Relaxed structures: P-3m1 PtSe2(0001) on Fm-3m PbSe(100)

5 cells of PtSe2(0001) on 3 of PbSe(100), with [1-100] along [001]; the film is strained by −1.2% and −4.9% in the plane and +5.0% along its normal. The learned potential PET-MAD placed the film on the substrate, for up to three pairs of terminations. DFT then relaxed up to 6 Å on each side of the interface, with the rest of the substrate held and the rest of the film rigid, and the same atoms of each slab alone.

The strained slab of P-3m1 PtSe2(0001) alone (15 Pt and 30 Se atoms), relaxed in r2SCAN+rVV10:
45
Lattice="4.3452 4.3452 0 -8.6904 4.3452 0 0 0 26.88" pbc="T T F"
Se -4.562 2.464 6.498
Se -1.086 3.333 6.498
Se 2.39 4.202 6.498
Se -7.169 5.071 6.498
Se -3.693 5.94 6.498
Pt -2.554 1.864 7.867
Pt 0.922 2.733 7.867
Pt -5.161 4.471 7.867
Pt -1.685 5.34 7.867
Pt -4.292 7.947 7.867
Se -0.547 1.264 9.219
Se -3.154 3.871 9.219
Se 0.322 4.74 9.219
Se -5.761 6.479 9.219
Se -2.285 7.348 9.219
Se -4.674 2.359 12.066
Se -1.198 3.228 12.066
Se 2.278 4.097 12.066
Se -7.281 4.966 12.066
Se -3.805 5.835 12.066
Pt -2.665 1.762 13.44
Pt 0.811 2.631 13.44
Pt -5.272 4.369 13.44
Pt -1.796 5.238 13.44
Pt -4.403 7.846 13.44
Se -0.655 1.165 14.813
Se -3.262 3.772 14.813
Se 0.214 4.641 14.813
Se -5.869 6.379 14.813
Se -2.393 7.248 14.813
Se -1.295 3.122 17.618
Se 2.182 3.991 17.618
Se -7.378 4.86 17.618
Se -3.902 5.729 17.618
Se -0.426 6.598 17.618
Pt -2.764 1.652 18.975
Pt 0.712 2.521 18.975
Pt -5.372 4.259 18.975
Pt -1.895 5.128 18.975
Pt -4.503 7.735 18.975
Se -0.758 1.052 20.354
Se -3.365 3.659 20.354
Se 0.111 4.528 20.354
Se -5.972 6.266 20.354
Se -2.496 7.135 20.354
